Relaxed structures from a DFT study of Ge on S's site in free-standing monolayer 2H-MoS2

They can include metastable forms and reference structures, such as a clean host or a free molecule. Learned potentials proposed many of the starting structures, and made any amorphous part.

A slab (GeMo36S71, charge -1, net moment 1 μB), relaxed in r2SCAN+rVV10:
108
Lattice="19.0338 0 0 -9.5169 16.4837 0 0 0 19" pbc="T T F"
S 0.003 1.839 7.733
S 3.204 1.82 7.729
S 15.832 1.82 7.725
S -1.581 4.581 7.748
S 1.585 4.59 7.745
S -7.926 15.572 7.741
S 7.922 15.565 7.734
S 6.359 1.827 7.759
S 9.518 1.828 7.768
S 12.676 1.827 7.759
S 4.765 4.584 7.761
S 7.935 4.582 7.772
S 11.104 4.582 7.774
S 14.275 4.582 7.766
S -3.171 7.325 7.778
S 0 7.324 7.775
S 3.173 7.33 7.772
S 6.347 7.333 7.778
S 9.52 7.333 7.783
S 12.691 7.331 7.782
S -4.759 10.073 7.786
S -1.587 10.069 7.782
S 1.585 10.07 7.779
S 4.76 10.075 7.78
S 7.933 10.08 7.784
S 11.104 10.08 7.786
S -6.346 12.823 7.778
S -3.171 12.814 7.777
S -0.002 12.812 7.776
S 3.168 12.813 7.772
S 6.344 12.82 7.772
S 9.518 12.829 7.778
S -4.748 15.559 7.761
S -1.582 15.559 7.767
S 1.579 15.559 7.765
S 4.743 15.557 7.754
Mo -0.014 0.034 9.265
Mo 3.183 0.015 9.303
Mo 15.849 0.008 9.297
Mo 1.612 2.724 9.268
Mo 4.768 2.743 9.304
Mo 7.934 2.745 9.323
Mo 11.102 2.744 9.323
Mo 14.269 2.739 9.306
Mo 17.427 2.705 9.267
Mo -3.166 5.483 9.318
Mo 0.005 5.48 9.315
Mo 3.172 5.49 9.313
Mo 6.347 5.495 9.325
Mo 9.519 5.496 9.331
Mo 12.691 5.493 9.329
Mo -4.754 8.24 9.339
Mo -1.584 8.236 9.334
Mo 1.586 8.238 9.331
Mo 4.757 8.242 9.333
Mo 7.932 8.247 9.337
Mo 11.105 8.246 9.34
Mo -6.344 10.996 9.34
Mo -3.17 10.987 9.338
Mo 0 10.985 9.335
Mo 3.17 10.987 9.334
Mo 6.344 10.995 9.335
Mo 9.517 11 9.338
Mo -4.756 13.738 9.328
Mo -1.585 13.732 9.33
Mo 1.583 13.732 9.328
Mo 4.754 13.736 9.322
Mo -7.931 13.756 9.323
Mo 7.928 13.753 9.32
Mo -3.166 16.48 9.318
Mo 0 16.479 9.323
Mo 3.165 16.479 9.315
S 3.161 1.831 10.86
S 6.342 1.829 10.872
S 9.517 1.828 10.879
S 12.693 1.825 10.872
S 15.876 1.819 10.859
S -1.567 4.516 10.855
S 1.58 4.53 10.857
S 4.754 4.569 10.867
S 7.93 4.575 10.881
S 11.106 4.574 10.883
S 14.284 4.564 10.871
S -3.163 7.307 10.887
S 0.002 7.306 10.88
S 3.168 7.312 10.882
S 6.343 7.323 10.887
S 9.518 7.326 10.891
S 12.693 7.321 10.891
S -4.757 10.074 10.894
S -1.584 10.066 10.892
S 1.586 10.067 10.89
S 4.758 10.074 10.889
S 7.931 10.082 10.892
S 11.103 10.082 10.895
S -6.349 12.841 10.886
S -3.172 12.823 10.888
S 0 12.819 10.887
S 3.172 12.822 10.884
S 6.346 12.838 10.882
S 9.515 12.848 10.881
S -7.953 15.634 10.852
S -4.762 15.577 10.87
S -1.587 15.568 10.88
S 1.586 15.566 10.879
S 4.76 15.573 10.865
S 7.939 15.626 10.854
Ge 0.018 1.907 11.275

A slab (GeMo36S71, charge -1, net moment 1 μB), relaxed in HSE06:
108
Lattice="18.902 0 0 -9.451 16.3696 0 0 0 19" pbc="T T F"
S 3.175 1.802 7.892
S 6.309 1.813 7.9
S 9.45 1.815 7.901
S 12.593 1.813 7.898
S 15.728 1.802 7.89
S 4.725 4.547 7.901
S 7.876 4.545 7.9
S 11.025 4.545 7.899
S 14.176 4.548 7.899
S -1.573 4.577 7.89
S 1.573 4.577 7.891
S -3.15 7.286 7.898
S 0 7.283 7.903
S 3.15 7.285 7.899
S 6.299 7.277 7.9
S 9.451 7.276 7.9
S 12.602 7.277 7.899
S -4.722 10.006 7.902
S -1.574 10.009 7.902
S 1.574 10.008 7.902
S 4.723 10.006 7.901
S 7.874 10.004 7.9
S 11.028 10.005 7.9
S -6.292 12.728 7.9
S -3.146 12.731 7.903
S 0 12.732 7.903
S 3.146 12.731 7.902
S 6.292 12.728 7.899
S 9.452 12.733 7.901
S -7.849 15.448 7.892
S 7.85 15.448 7.891
S -4.719 15.457 7.905
S -1.573 15.457 7.903
S 1.572 15.457 7.902
S 4.719 15.456 7.903
S 0 1.819 7.958
Mo 4.737 2.722 9.444
Mo 7.879 2.726 9.449
Mo 11.023 2.726 9.447
Mo 14.164 2.723 9.441
Mo 1.627 2.758 9.434
Mo 17.275 2.759 9.433
Mo -3.151 5.47 9.442
Mo 3.151 5.47 9.443
Mo 6.302 5.457 9.446
Mo 9.451 5.456 9.446
Mo 12.6 5.458 9.445
Mo -4.725 8.189 9.448
Mo -1.576 8.193 9.449
Mo 1.576 8.193 9.45
Mo 4.725 8.189 9.448
Mo 7.875 8.185 9.447
Mo 11.027 8.185 9.446
Mo -6.297 10.912 9.449
Mo 6.297 10.912 9.448
Mo 9.451 10.912 9.446
Mo -7.865 13.635 9.444
Mo 4.719 13.637 9.449
Mo 7.865 13.634 9.443
Mo 9.451 16.311 9.434
Mo 3.143 16.366 9.449
Mo 0 5.469 9.451
Mo -3.148 10.915 9.451
Mo 0 10.916 9.451
Mo 3.148 10.915 9.45
Mo -4.719 13.637 9.451
Mo -1.573 13.64 9.452
Mo 1.573 13.64 9.451
Mo -6.29 16.364 9.453
Mo -3.143 16.366 9.451
Mo 0 16.367 9.451
Mo 6.29 16.364 9.451
S 3.16 1.819 11
S 6.305 1.817 10.997
S 9.451 1.818 10.997
S 12.597 1.816 10.995
S 15.741 1.819 10.997
S 4.725 4.547 10.988
S 7.876 4.547 10.994
S 11.027 4.547 10.993
S 14.177 4.547 10.986
S -1.581 4.556 10.998
S 1.579 4.556 10.999
S -3.15 7.281 10.996
S 0 7.284 10.997
S 3.15 7.281 10.997
S 6.3 7.275 10.994
S 9.451 7.275 10.993
S 12.602 7.275 10.993
S -4.724 10.004 10.997
S -1.574 10.007 10.999
S 1.575 10.007 10.999
S 4.724 10.005 10.997
S 7.876 10.004 10.994
S 11.026 10.004 10.994
S -6.296 12.729 10.997
S -3.147 12.731 11
S 0 12.732 11
S 3.147 12.731 10.999
S 6.296 12.73 10.996
S 9.451 12.733 10.988
S -7.871 15.453 10.999
S -4.718 15.456 10.999
S -1.572 15.458 11
S 1.573 15.458 10.999
S 4.718 15.456 10.996
S 7.87 15.452 10.998
Ge 0 1.82 11.11

A slab (GeMo36S71, charge -1, net moment 1 μB), relaxed in HSE06:
108
Lattice="18.902 0 0 -9.451 16.3696 0 0 0 19" pbc="T T F"
S 0.002 1.825 7.734
S 3.185 1.807 7.731
S 15.719 1.808 7.729
S 1.574 4.562 7.747
S -7.869 15.463 7.741
S 7.865 15.457 7.734
S 6.316 1.814 7.763
S 9.452 1.816 7.772
S 12.588 1.815 7.764
S -1.571 4.553 7.751
S 4.732 4.553 7.766
S 7.881 4.55 7.776
S 11.026 4.55 7.778
S 14.175 4.551 7.771
S -3.149 7.274 7.782
S 0 7.273 7.78
S 3.151 7.279 7.776
S 6.303 7.283 7.782
S 9.453 7.282 7.786
S 12.603 7.281 7.786
S -4.726 10.004 7.789
S -1.576 9.999 7.786
S 1.573 10 7.783
S 4.726 10.005 7.784
S 7.878 10.011 7.786
S 11.027 10.011 7.789
S -6.301 12.734 7.78
S -3.149 12.725 7.781
S -0.002 12.723 7.78
S 3.145 12.724 7.777
S 6.299 12.731 7.775
S 9.452 12.74 7.78
S 4.709 15.449 7.759
S -4.714 15.452 7.765
S -1.571 15.451 7.772
S 1.568 15.451 7.77
Mo -0.012 0.027 9.254
Mo 3.161 0.015 9.297
Mo 15.738 0.008 9.291
Mo 1.603 2.708 9.26
Mo 4.736 2.724 9.3
Mo 7.88 2.726 9.319
Mo 11.025 2.726 9.32
Mo 14.169 2.721 9.303
Mo 17.303 2.69 9.259
Mo -3.145 5.446 9.315
Mo 0.005 5.442 9.311
Mo 3.15 5.452 9.309
Mo 6.303 5.458 9.321
Mo 9.453 5.458 9.327
Mo 12.603 5.456 9.325
Mo -4.722 8.183 9.334
Mo -1.573 8.179 9.33
Mo 1.575 8.181 9.327
Mo 4.725 8.185 9.329
Mo 7.877 8.19 9.332
Mo 11.028 8.19 9.334
Mo -6.3 10.92 9.334
Mo -3.149 10.911 9.334
Mo 0 10.909 9.332
Mo 3.148 10.911 9.33
Mo 6.3 10.919 9.33
Mo 9.451 10.924 9.332
Mo -4.723 13.643 9.323
Mo -1.574 13.638 9.326
Mo 1.572 13.637 9.324
Mo 4.721 13.64 9.318
Mo -7.876 13.66 9.317
Mo 7.873 13.658 9.314
Mo -3.144 16.367 9.314
Mo 0 16.365 9.32
Mo 3.143 16.365 9.312
S 3.14 1.818 10.846
S 15.765 1.807 10.846
S -1.558 4.486 10.845
S 1.57 4.499 10.846
S -7.897 15.524 10.838
S 7.885 15.518 10.839
S 6.298 1.816 10.86
S 9.451 1.816 10.867
S 12.605 1.813 10.86
S 4.722 4.538 10.854
S 7.875 4.544 10.869
S 11.029 4.543 10.871
S 14.184 4.534 10.859
S -3.143 7.258 10.874
S 0.002 7.255 10.867
S 3.147 7.261 10.87
S 6.3 7.273 10.874
S 9.451 7.276 10.878
S 12.604 7.272 10.878
S -4.725 10.004 10.881
S -1.574 9.997 10.88
S 1.575 9.997 10.877
S 4.725 10.005 10.877
S 7.876 10.013 10.879
S 11.025 10.013 10.881
S -3.151 12.734 10.875
S 0 12.73 10.875
S 3.15 12.734 10.872
S 6.303 12.749 10.868
S -6.306 12.752 10.873
S 9.449 12.759 10.867
S -4.729 15.47 10.857
S -1.576 15.46 10.869
S 1.575 15.459 10.867
S 4.727 15.466 10.853
Ge 0.017 1.905 11.271

A slab (GeMo36S71, charge -2), relaxed in r2SCAN+rVV10:
108
Lattice="19.0338 0 0 -9.5169 16.4837 0 0 0 19" pbc="T T F"
S 0.001 1.831 7.796
S 3.187 1.813 7.781
S 6.35 1.825 7.797
S 9.517 1.827 7.801
S 12.685 1.825 7.794
S 15.849 1.814 7.777
S -1.577 4.6 7.777
S 1.578 4.598 7.78
S 4.755 4.576 7.796
S 7.929 4.575 7.802
S 11.104 4.575 7.8
S 14.279 4.577 7.792
S -3.169 7.334 7.794
S 0.001 7.338 7.791
S 3.17 7.332 7.796
S 6.341 7.326 7.802
S 9.517 7.326 7.803
S 12.692 7.327 7.8
S -4.755 10.076 7.8
S -1.584 10.079 7.798
S 1.585 10.079 7.799
S 4.756 10.074 7.801
S 7.929 10.076 7.802
S 11.106 10.076 7.801
S -6.336 12.82 7.796
S -3.166 12.819 7.8
S 0 12.82 7.8
S 3.167 12.819 7.798
S 6.338 12.819 7.795
S 9.518 12.825 7.795
S -7.908 15.565 7.781
S -4.747 15.562 7.794
S -1.582 15.563 7.8
S 1.582 15.563 7.798
S 4.749 15.561 7.791
S 7.91 15.564 7.779
Mo 1.593 2.749 9.317
Mo 4.76 2.739 9.344
Mo 14.275 2.739 9.339
Mo 17.442 2.752 9.315
Mo -3.166 5.499 9.339
Mo -0.001 5.507 9.344
Mo 3.165 5.498 9.343
Mo -7.923 13.74 9.342
Mo 7.924 13.74 9.342
Mo -6.332 16.478 9.347
Mo 6.335 16.477 9.344
Mo 9.516 16.478 9.317
Mo 7.931 2.742 9.356
Mo 11.104 2.742 9.354
Mo 6.341 5.492 9.353
Mo 9.517 5.492 9.356
Mo 12.693 5.492 9.35
Mo -4.754 8.244 9.354
Mo -1.583 8.249 9.351
Mo 1.584 8.249 9.352
Mo 4.754 8.244 9.356
Mo 7.929 8.243 9.356
Mo 11.105 8.243 9.355
Mo -6.34 10.992 9.355
Mo -3.168 10.991 9.356
Mo 0.001 10.992 9.356
Mo 3.169 10.991 9.356
Mo 6.341 10.992 9.355
Mo 9.517 10.994 9.352
Mo -4.75 13.734 9.353
Mo -1.582 13.734 9.357
Mo 1.584 13.734 9.356
Mo 4.751 13.735 9.351
Mo -3.166 16.477 9.354
Mo 0.001 16.479 9.356
Mo 3.168 16.477 9.351
S 3.143 1.829 10.897
S 6.338 1.826 10.908
S 9.518 1.828 10.911
S 12.698 1.826 10.905
S 15.891 1.83 10.892
S -1.57 4.555 10.893
S 1.568 4.554 10.895
S 4.744 4.57 10.898
S 7.927 4.576 10.909
S 11.108 4.575 10.907
S 14.29 4.57 10.894
S -3.164 7.321 10.905
S 0 7.328 10.905
S 3.164 7.321 10.907
S 6.34 7.323 10.909
S 9.518 7.326 10.91
S 12.694 7.323 10.907
S -4.755 10.074 10.91
S -1.584 10.074 10.911
S 1.585 10.075 10.911
S 4.756 10.075 10.911
S 7.931 10.079 10.909
S 11.104 10.078 10.908
S -6.344 12.829 10.907
S -3.169 12.82 10.912
S 0.001 12.82 10.914
S 3.171 12.821 10.911
S 6.344 12.83 10.906
S 9.517 12.837 10.897
S -7.943 15.595 10.895
S -4.756 15.566 10.908
S -1.584 15.565 10.913
S 1.587 15.565 10.911
S 4.758 15.567 10.904
S 7.944 15.595 10.895
Ge -0.001 1.832 11.223

A slab (GeMo36S71, charge -2), relaxed in HSE06:
108
Lattice="18.902 0 0 -9.451 16.3696 0 0 0 19" pbc="T T F"
S 0 1.819 7.798
S 3.168 1.8 7.786
S 6.306 1.812 7.807
S 9.45 1.815 7.812
S 12.595 1.812 7.803
S 15.734 1.8 7.782
S 4.723 4.545 7.805
S 7.875 4.544 7.813
S 11.025 4.544 7.811
S 14.178 4.546 7.802
S -1.568 4.573 7.782
S 1.568 4.571 7.785
S -3.148 7.285 7.804
S 0 7.288 7.802
S 3.148 7.284 7.805
S 6.298 7.276 7.813
S 9.45 7.275 7.814
S 12.603 7.277 7.811
S -4.722 10.006 7.812
S -1.573 10.01 7.81
S 1.574 10.01 7.81
S 4.722 10.005 7.812
S 7.874 10.006 7.812
S 11.029 10.006 7.812
S -6.292 12.731 7.806
S -3.144 12.731 7.811
S 0 12.732 7.812
S 3.144 12.73 7.809
S 6.293 12.73 7.804
S 9.452 12.735 7.804
S -7.85 15.455 7.786
S -4.715 15.454 7.804
S -1.572 15.456 7.811
S 1.57 15.455 7.809
S 4.715 15.454 7.801
S 7.852 15.454 7.783
Mo 1.585 2.734 9.31
Mo 4.727 2.72 9.344
Mo 14.174 2.72 9.339
Mo 17.316 2.736 9.308
Mo -3.145 5.462 9.34
Mo -0.001 5.469 9.343
Mo 3.144 5.462 9.343
Mo -7.868 13.644 9.343
Mo 7.868 13.644 9.342
Mo -6.29 16.364 9.346
Mo 6.291 16.364 9.342
Mo 9.45 16.358 9.309
Mo 7.875 2.723 9.358
Mo 11.026 2.723 9.356
Mo 6.297 5.455 9.355
Mo 9.451 5.454 9.359
Mo 12.604 5.455 9.353
Mo -4.722 8.187 9.356
Mo -1.573 8.193 9.353
Mo 1.573 8.193 9.354
Mo 4.721 8.187 9.358
Mo 7.874 8.186 9.359
Mo 11.028 8.186 9.358
Mo -6.296 10.916 9.358
Mo -3.147 10.915 9.359
Mo 0 10.917 9.359
Mo 3.147 10.915 9.359
Mo 6.297 10.916 9.357
Mo 9.451 10.917 9.354
Mo -4.718 13.639 9.355
Mo -1.572 13.639 9.36
Mo 1.572 13.639 9.359
Mo 4.718 13.639 9.353
Mo -3.145 16.364 9.356
Mo 0 16.365 9.359
Mo 3.145 16.364 9.352
S 3.12 1.819 10.887
S 6.292 1.815 10.901
S 9.452 1.816 10.905
S 12.61 1.814 10.898
S 15.78 1.818 10.882
S -1.561 4.523 10.884
S 1.558 4.523 10.885
S 4.711 4.539 10.89
S 7.871 4.544 10.903
S 11.031 4.544 10.902
S 14.191 4.539 10.887
S -3.143 7.27 10.898
S 0 7.275 10.897
S 3.142 7.271 10.9
S 6.296 7.273 10.903
S 9.451 7.275 10.904
S 12.606 7.272 10.902
S -4.723 10.004 10.905
S -1.574 10.004 10.906
S 1.574 10.005 10.906
S 4.723 10.005 10.905
S 7.876 10.009 10.903
S 11.026 10.009 10.903
S -6.301 12.741 10.901
S -3.148 12.732 10.907
S 0.001 12.732 10.909
S 3.149 12.733 10.906
S 6.301 12.742 10.899
S 9.451 12.749 10.889
S -7.89 15.486 10.885
S -4.726 15.46 10.9
S -1.574 15.458 10.907
S 1.576 15.458 10.905
S 4.726 15.461 10.896
S 7.889 15.486 10.884
Ge -0.002 1.82 11.218

A slab (GeMo36S71, charge +2), relaxed in HSE06:
108
Lattice="18.902 0 0 -9.451 16.3696 0 0 0 19" pbc="T T F"
S 0.01 1.824 7.461
S 6.304 1.832 7.547
S 15.741 1.842 7.513
S 3.152 1.854 7.498
S -1.585 4.529 7.501
S 1.607 4.53 7.498
S 4.738 4.554 7.548
S -3.153 7.267 7.55
S 0.006 7.269 7.536
S 3.164 7.272 7.547
S -1.574 10.001 7.545
S 1.584 10.002 7.546
S -6.309 12.733 7.55
S -3.152 12.734 7.545
S 0.005 12.735 7.546
S 3.162 12.732 7.549
S 7.891 15.439 7.512
S -7.896 15.46 7.501
S -4.728 15.469 7.536
S -1.572 15.468 7.545
S 1.581 15.47 7.549
S 4.73 15.462 7.545
S 9.456 1.83 7.557
S 12.608 1.84 7.56
S 14.171 4.548 7.559
S 7.883 4.554 7.559
S 11.028 4.554 7.563
S 6.31 7.278 7.559
S 9.455 7.278 7.564
S 12.601 7.276 7.562
S -4.728 10.002 7.556
S 4.737 10.002 7.557
S 7.883 10.002 7.563
S 11.027 10.003 7.562
S 6.322 12.727 7.56
S 9.449 12.726 7.559
Mo -0.015 0.052 9.009
Mo -1.538 2.688 9.009
Mo 1.558 2.718 9.02
Mo 3.117 0.028 9.056
Mo 6.295 0.011 9.089
Mo 9.454 0.006 9.098
Mo 12.612 0.011 9.098
Mo 15.781 0.016 9.064
Mo 4.716 2.735 9.092
Mo 7.875 2.734 9.104
Mo 11.03 2.735 9.112
Mo 14.19 2.74 9.11
Mo -3.137 5.437 9.093
Mo 0.008 5.413 9.056
Mo 3.152 5.445 9.092
Mo 6.305 5.459 9.107
Mo 9.454 5.46 9.113
Mo 12.604 5.46 9.114
Mo -4.721 8.18 9.106
Mo -1.57 8.173 9.089
Mo 1.582 8.174 9.089
Mo 4.731 8.181 9.104
Mo 7.88 8.186 9.113
Mo 11.03 8.187 9.113
Mo -6.302 10.919 9.106
Mo -3.149 10.914 9.096
Mo 0.004 10.91 9.092
Mo 3.157 10.912 9.099
Mo 6.309 10.912 9.112
Mo 9.456 10.913 9.114
Mo -1.575 13.646 9.092
Mo 1.584 13.646 9.094
Mo 4.741 13.645 9.098
Mo 7.893 13.647 9.11
Mo -7.886 13.662 9.093
Mo -4.733 13.651 9.089
S 3.088 1.825 10.599
S 6.29 1.821 10.643
S 15.822 1.799 10.646
S -1.527 4.477 10.602
S 1.549 4.489 10.599
S 4.724 4.546 10.647
S 0.007 7.239 10.62
S -3.134 7.261 10.644
S 3.147 7.265 10.643
S -1.569 9.996 10.639
S 1.576 9.996 10.64
S -3.154 12.741 10.639
S 0.003 12.733 10.638
S 3.157 12.735 10.644
S -6.305 12.752 10.644
S -7.912 15.537 10.601
S -4.753 15.484 10.62
S -1.581 15.465 10.64
S 1.582 15.464 10.644
S 4.747 15.473 10.631
S 7.895 15.531 10.646
S 9.449 1.82 10.653
S 12.608 1.823 10.652
S 7.876 4.548 10.659
S 11.027 4.551 10.664
S 14.186 4.559 10.654
S 6.301 7.275 10.659
S 9.455 7.277 10.664
S 12.608 7.281 10.661
S -4.719 10.007 10.65
S 4.725 10.001 10.653
S 7.88 10.003 10.664
S 11.034 10.006 10.661
S 6.307 12.735 10.652
S 9.466 12.734 10.654
Ge -0.78 1.368 11.539

A slab (GeMo36S71, charge +1, net moment 1 μB), relaxed in HSE06:
108
Lattice="18.902 0 0 -9.451 16.3696 0 0 0 19" pbc="T T F"
S -0.009 1.823 7.585
S 3.164 1.837 7.639
S 15.723 1.822 7.634
S -1.592 4.57 7.633
S -7.885 15.439 7.639
S 6.307 1.826 7.703
S 9.45 1.822 7.714
S 12.592 1.822 7.701
S 1.59 4.53 7.666
S 4.727 4.553 7.719
S 7.872 4.553 7.724
S 11.016 4.552 7.716
S 14.161 4.556 7.694
S -3.158 7.282 7.701
S 0.007 7.276 7.704
S 3.159 7.259 7.73
S 6.3 7.276 7.736
S 9.444 7.279 7.731
S 12.592 7.281 7.716
S -4.729 10.003 7.714
S -1.57 10.001 7.711
S 1.587 9.997 7.723
S 4.735 9.998 7.739
S 7.875 10.003 7.736
S 11.019 10.004 7.724
S -6.303 12.723 7.702
S -3.143 12.724 7.703
S 0.011 12.726 7.714
S 3.162 12.725 7.723
S 6.319 12.732 7.729
S 9.446 12.728 7.719
S -4.709 15.451 7.679
S -1.565 15.458 7.703
S 1.58 15.457 7.711
S 4.729 15.453 7.704
S 7.898 15.456 7.666
Mo -1.573 2.728 9.131
Mo 3.133 0.01 9.192
Mo 6.301 0.001 9.241
Mo 15.781 0.026 9.213
Mo 0.047 0.061 9.151
Mo 1.545 2.657 9.151
Mo 4.713 2.72 9.245
Mo 14.183 2.732 9.231
Mo -0.008 5.418 9.213
Mo 15.751 5.45 9.231
Mo -4.726 13.64 9.241
Mo -7.875 13.656 9.244
Mo 9.455 0 9.258
Mo 12.61 0.006 9.251
Mo 7.872 2.728 9.264
Mo 11.027 2.73 9.261
Mo 3.137 5.425 9.266
Mo 6.297 5.452 9.278
Mo 9.448 5.457 9.274
Mo 12.597 5.459 9.258
Mo -1.576 8.174 9.251
Mo 1.577 8.17 9.266
Mo 4.724 8.174 9.286
Mo 7.874 8.185 9.286
Mo 11.024 8.187 9.274
Mo 14.175 8.183 9.26
Mo -6.302 10.916 9.264
Mo -3.148 10.91 9.257
Mo 0.004 10.906 9.263
Mo 3.156 10.909 9.277
Mo 6.309 10.919 9.286
Mo 9.453 10.918 9.278
Mo -1.572 13.64 9.254
Mo 1.584 13.641 9.264
Mo 4.739 13.647 9.266
Mo 7.896 13.668 9.265
S 3.09 1.79 10.753
S 6.286 1.809 10.798
S 9.452 1.816 10.809
S 12.618 1.824 10.797
S 15.811 1.829 10.754
S 1.509 4.438 10.76
S -1.555 4.492 10.754
S 4.714 4.525 10.811
S 7.874 4.539 10.822
S 11.03 4.545 10.814
S 14.183 4.543 10.788
S -0.005 7.235 10.785
S 3.136 7.247 10.82
S -3.146 7.258 10.796
S 6.299 7.268 10.834
S 9.454 7.274 10.827
S 12.605 7.273 10.814
S -4.723 10.004 10.809
S -1.575 9.992 10.805
S 1.573 9.992 10.816
S 4.727 10.002 10.83
S 7.881 10.009 10.833
S 11.032 10.009 10.822
S -6.3 12.749 10.798
S -3.153 12.736 10.798
S 0.001 12.731 10.807
S 3.159 12.739 10.816
S 6.318 12.758 10.819
S 9.464 12.752 10.811
S -7.881 15.526 10.754
S -4.747 15.473 10.768
S -1.58 15.46 10.798
S 1.585 15.465 10.805
S 4.758 15.484 10.785
S 7.937 15.571 10.759
Ge -0.162 1.918 11.415

A slab (GeMo36S71, charge +1, net moment 1 μB), relaxed in HSE06:
108
Lattice="18.902 0 0 -9.451 16.3696 0 0 0 19" pbc="T T F"
S -0.002 1.811 7.582
S 3.145 1.842 7.635
S 15.737 1.818 7.626
S 1.598 4.518 7.638
S -1.587 4.561 7.604
S -7.863 15.431 7.603
S 7.877 15.439 7.629
S 6.299 1.825 7.685
S 9.452 1.821 7.693
S 12.605 1.823 7.685
S 4.729 4.542 7.692
S 7.874 4.544 7.698
S 11.022 4.543 7.691
S 14.167 4.543 7.672
S -3.153 7.277 7.663
S 0.011 7.274 7.662
S 3.162 7.258 7.689
S 6.303 7.265 7.7
S 9.448 7.267 7.695
S 12.597 7.269 7.681
S -4.723 9.997 7.673
S -1.567 10.001 7.67
S 1.589 9.998 7.682
S 4.736 9.993 7.697
S 7.876 9.992 7.694
S 11.024 9.993 7.682
S -6.294 12.716 7.662
S -3.14 12.726 7.668
S 0.013 12.73 7.68
S 3.163 12.726 7.688
S 6.316 12.722 7.69
S 9.449 12.716 7.675
S -4.712 15.456 7.657
S -1.565 15.461 7.679
S 1.583 15.46 7.686
S 4.731 15.455 7.681
Mo 0.035 0.011 9.116
Mo -1.549 2.738 9.116
Mo 3.13 0.003 9.176
Mo 6.3 -0.001 9.22
Mo 12.614 0.003 9.231
Mo 15.783 0.013 9.194
Mo 1.526 2.686 9.151
Mo 4.706 2.721 9.23
Mo 7.872 2.724 9.242
Mo 11.032 2.726 9.24
Mo 14.195 2.729 9.218
Mo -3.142 5.449 9.2
Mo -0.002 5.422 9.18
Mo 3.141 5.43 9.232
Mo 6.298 5.447 9.248
Mo 9.451 5.45 9.245
Mo 12.603 5.453 9.231
Mo -4.722 8.178 9.222
Mo -1.571 8.174 9.21
Mo 1.58 8.171 9.224
Mo 4.727 8.172 9.245
Mo 7.877 8.177 9.247
Mo 11.028 8.179 9.236
Mo -6.297 10.908 9.222
Mo -3.145 10.907 9.218
Mo 0.007 10.906 9.224
Mo 3.159 10.907 9.238
Mo 6.31 10.909 9.245
Mo 9.456 10.906 9.234
Mo -7.871 13.641 9.201
Mo -4.725 13.637 9.208
Mo -1.57 13.638 9.222
Mo 1.586 13.639 9.232
Mo 4.742 13.64 9.233
Mo 7.895 13.649 9.223
Mo 0.005 16.367 9.234
S 3.07 1.794 10.732
S 15.836 1.82 10.749
S -1.547 4.505 10.725
S 1.521 4.471 10.732
S 0 7.24 10.747
S -7.885 15.496 10.725
S -4.747 15.465 10.744
S 6.284 1.807 10.778
S 9.453 1.813 10.786
S 12.624 1.82 10.777
S 4.713 4.531 10.787
S 7.875 4.538 10.795
S 11.034 4.544 10.789
S 14.194 4.548 10.764
S -3.139 7.26 10.759
S 3.139 7.254 10.782
S 6.3 7.266 10.797
S 9.457 7.27 10.792
S 12.611 7.272 10.779
S -4.718 9.999 10.769
S -1.571 9.991 10.765
S 1.576 9.991 10.776
S 4.729 9.997 10.79
S 7.885 10.001 10.792
S 11.036 10.001 10.78
S -6.299 12.737 10.759
S -3.152 12.73 10.763
S 0.003 12.726 10.773
S 3.162 12.731 10.782
S 6.321 12.742 10.781
S 9.469 12.736 10.767
S -1.579 15.455 10.773
S 1.586 15.459 10.78
S 4.757 15.472 10.762
S 7.928 15.531 10.75
Ge -0.432 1.547 11.418
